Relaxed surfaces of MoO3 (P213)

Miller indices refer to the conventional cell with roughly a = 10.5 Å. A slab's termination, or an adsorbate's site, needn't be the most stable one. Unless it was free, the lattice is the bulk crystal's, which may come from another functional.

A (110) slab with O16 beyond the crystal's formula (Mo30O106), relaxed in r2SCAN:
136
Lattice="10.3297 0 0 0 14.6084 0 0 0 32.7469" pbc="T T F"
O 6.131 3.367 7.943
O 5.325 6.156 8.692
O 7.201 9.048 8.799
O 5.907 11.631 8.823
Mo 6.402 4.488 9.166
O 8.105 4.883 9.254
O 0.329 5.915 9.383
O 6.866 13.999 9.412
O 9.081 1.577 9.555
O 5.293 7.018 9.645
O 9.656 9.807 9.634
O 5.767 12.437 9.685
O 8.617 12.532 9.986
Mo 8.246 9.033 10.132
O 3.758 5.299 10.175
O 6.747 0.189 10.273
O 8.557 7.231 10.52
O 5.904 3.814 10.692
Mo 9.613 5.631 10.655
O 4.042 6.328 10.682
O 2.792 14.487 10.664
O 2.029 7.779 10.794
O 9.966 3.777 10.927
Mo 9.39 2.025 11.151
O 7.351 9.968 11.5
Mo 9.14 13.043 11.548
O 8.416 0.058 11.692
O 0.515 1.219 11.833
O 0.606 13.175 11.764
O 7.899 2.53 12.062
O 7.927 5.134 12.079
O 0.229 6.198 12.066
O 0.073 8.916 12.231
Mo 2.1 14.443 12.188
Mo 1.353 7.808 12.356
O 8.374 12.018 12.731
Mo 6.795 4.023 12.823
O 2.938 1.249 13.012
O 5.428 2.422 13.007
O 5.353 5.083 13.114
O 2.782 6.135 13.06
Mo 6.617 10.737 13.08
O 5.622 12.193 13.123
O 3.076 13.208 13.057
O 2.731 8.799 13.232
O 5.333 9.542 13.266
Mo 4.228 2.099 14.252
O 3.463 3.683 14.299
O 0.92 14.471 14.308
Mo 3.851 5.764 14.376
O 4.815 0.005 14.451
O 7.3 3.828 14.47
O 0.788 7.334 14.459
O 4.6 7.355 14.577
O 7.355 10.567 14.642
O 3.509 11.004 14.585
Mo 3.763 9.269 14.686
Mo 4.267 12.973 14.721
O 2.702 1.361 15.623
O 5.315 2.345 15.668
O 2.651 5.928 15.706
O 5.471 12.255 15.822
O 2.902 13.333 15.794
Mo 1.441 0.189 15.915
O 5.26 4.982 15.859
O 2.631 8.675 15.871
O 5.244 9.597 15.983
Mo 1.072 7.13 16.169
Mo 6.425 3.846 16.517
O 0.105 1.186 16.625
O 7.808 2.166 16.688
O 0.038 5.827 16.673
Mo 6.559 10.633 16.682
O 0.289 13.097 16.716
O 0.033 8.479 16.846
O 8.003 12.083 16.808
O 7.841 4.892 16.906
O 7.82 9.448 16.997
Mo 9.426 12.446 17.833
Mo 8.903 1.535 17.899
O 2.188 0.082 17.994
O 9.798 3.413 18.041
O 2.064 7.119 18.029
O 8.634 14.406 17.965
O 5.918 3.523 18.137
O 9.896 10.785 18.131
O 8.568 7.111 18.281
O 6.026 10.912 18.302
Mo 9.213 5.042 18.409
Mo 9.206 8.729 18.414
O 0.161 1.205 19.328
O 7.888 2.014 19.334
O 0.201 5.739 19.375
O 0.264 13.173 19.425
O 0.21 8.442 19.495
O 8.126 12.171 19.547
Mo 1.383 14.567 19.522
O 7.999 4.66 19.589
O 7.999 9.508 19.605
Mo 1.834 7.031 19.783
O 2.807 12.928 20.017
Mo 6.569 3.06 20.313
O 5.264 1.976 20.416
O 2.799 5.703 20.357
O 2.816 8.341 20.417
Mo 7.106 11.013 20.378
O 5.461 4.693 20.633
O 5.594 9.452 20.753
O 5.586 12.165 20.753
O 2.306 0.702 20.98
Mo 3.823 12.258 21.265
O 0.748 7.032 21.64
O 3.305 10.575 21.668
O 7.267 3.016 21.839
O 3.267 3.566 21.855
Mo 4.321 5.135 21.936
O 4.542 7.036 21.884
Mo 4.366 8.902 21.882
O 7.747 10.919 21.928
Mo 3.01 1.785 22.381
O 3.611 13.195 22.652
O 0.483 11.022 22.994
O 4.418 1.226 23.108
Mo 1.475 7.059 23.242
O 2.473 8.473 23.167
O 5.191 4.8 23.322
O 2.576 5.73 23.275
O 5.041 9.279 23.373
O 1.84 1.811 23.593
O 10.074 10.962 23.93
O 8.783 8.315 23.966
O 9.969 6.738 24.197
O 2.054 11.185 24.183
O 9.322 9.051 24.73
O 0.505 7.388 25.005
O 1.379 11.11 25.157

A (110) slab with O16 beyond the crystal's formula (Mo30O106), relaxed in r2SCAN:
136
Lattice="10.3297 0 0 0 14.6084 0 0 0 32.7469" pbc="T T F"
O 6.163 3.312 7.953
O 5.336 6.103 8.674
O 5.946 11.628 8.746
O 7.197 9.061 8.799
Mo 6.418 4.451 9.163
O 8.119 4.862 9.256
O 0.335 5.915 9.385
O 6.931 13.982 9.384
O 9.079 1.586 9.562
O 5.323 6.959 9.638
O 9.653 9.81 9.639
O 5.812 12.41 9.63
O 8.617 12.52 9.98
O 3.732 5.28 10.141
Mo 8.242 9.032 10.131
O 6.795 0.171 10.243
O 8.554 7.227 10.506
O 5.915 3.793 10.695
Mo 9.613 5.631 10.651
O 4.044 6.296 10.658
O 2.786 14.485 10.665
O 2.016 7.791 10.796
O 9.983 3.778 10.935
Mo 9.398 2.034 11.157
O 7.347 9.961 11.5
Mo 9.144 13.03 11.545
O 8.403 0.038 11.677
O 0.51 1.208 11.844
O 0.606 13.167 11.763
O 7.914 2.522 12.078
O 7.926 5.128 12.073
O 0.219 6.204 12.066
O 0.061 8.921 12.24
Mo 2.099 14.445 12.191
Mo 1.343 7.814 12.357
O 8.382 12.004 12.73
Mo 6.789 4.024 12.822
O 2.939 1.248 13.01
O 5.431 2.42 13.01
O 5.351 5.084 13.109
O 2.775 6.137 13.06
Mo 6.615 10.733 13.083
O 5.624 12.191 13.121
O 3.075 13.206 13.059
O 2.725 8.802 13.236
O 5.331 9.539 13.271
Mo 4.23 2.099 14.257
O 3.464 3.683 14.297
O 0.92 14.469 14.31
Mo 3.842 5.764 14.377
O 4.813 0.005 14.452
O 7.295 3.832 14.47
O 0.782 7.336 14.465
O 4.595 7.355 14.577
O 7.352 10.566 14.645
O 3.508 11.004 14.587
Mo 3.759 9.268 14.686
Mo 4.263 12.974 14.722
O 2.701 1.362 15.622
O 5.313 2.347 15.671
O 2.646 5.928 15.707
O 5.47 12.255 15.821
O 2.901 13.334 15.797
Mo 1.438 0.192 15.917
O 5.258 4.985 15.856
O 2.629 8.675 15.875
O 5.241 9.596 15.987
Mo 1.067 7.137 16.173
Mo 6.428 3.855 16.516
O 0.104 1.192 16.623
O 7.808 2.174 16.687
O 0.035 5.833 16.68
Mo 6.554 10.635 16.684
O 0.287 13.102 16.718
O 0.03 8.486 16.85
O 8.001 12.087 16.809
O 7.839 4.902 16.907
O 7.818 9.453 17.002
Mo 9.422 12.451 17.833
Mo 8.901 1.542 17.9
O 2.186 0.086 17.994
O 9.795 3.42 18.042
O 2.062 7.122 18.033
O 8.632 14.413 17.964
O 5.918 3.53 18.136
O 9.894 10.791 18.135
O 8.566 7.117 18.286
O 6.023 10.918 18.304
Mo 9.213 5.049 18.413
Mo 9.202 8.736 18.42
O 0.159 1.213 19.326
O 7.884 2.02 19.334
O 0.199 5.744 19.381
O 0.26 13.181 19.427
O 0.209 8.449 19.498
O 8.122 12.179 19.546
Mo 1.38 14.574 19.523
O 7.996 4.666 19.589
O 7.997 9.516 19.61
Mo 1.832 7.038 19.787
O 2.803 12.933 20.02
Mo 6.565 3.067 20.312
O 5.26 1.984 20.414
O 2.797 5.71 20.363
O 2.817 8.348 20.418
Mo 7.101 11.023 20.38
O 5.458 4.7 20.635
O 5.593 9.46 20.755
O 5.581 12.174 20.754
O 2.304 0.71 20.979
Mo 3.818 12.264 21.267
O 0.747 7.042 21.644
O 3.303 10.58 21.671
O 7.264 3.02 21.837
O 3.266 3.572 21.859
Mo 4.319 5.141 21.939
O 4.542 7.043 21.887
Mo 4.367 8.908 21.886
O 7.743 10.931 21.93
Mo 3.013 1.789 22.382
O 3.604 13.201 22.655
O 0.464 10.991 23.01
O 4.422 1.229 23.104
Mo 1.475 7.068 23.246
O 2.476 8.48 23.17
O 5.189 4.807 23.324
O 2.575 5.737 23.278
O 5.043 9.287 23.375
O 1.845 1.812 23.596
O 10.059 10.955 23.95
O 8.78 8.324 23.977
O 9.968 6.751 24.2
O 2.044 11.175 24.185
O 9.309 9.058 24.75
O 0.506 7.395 25.01
O 1.376 11.122 25.166
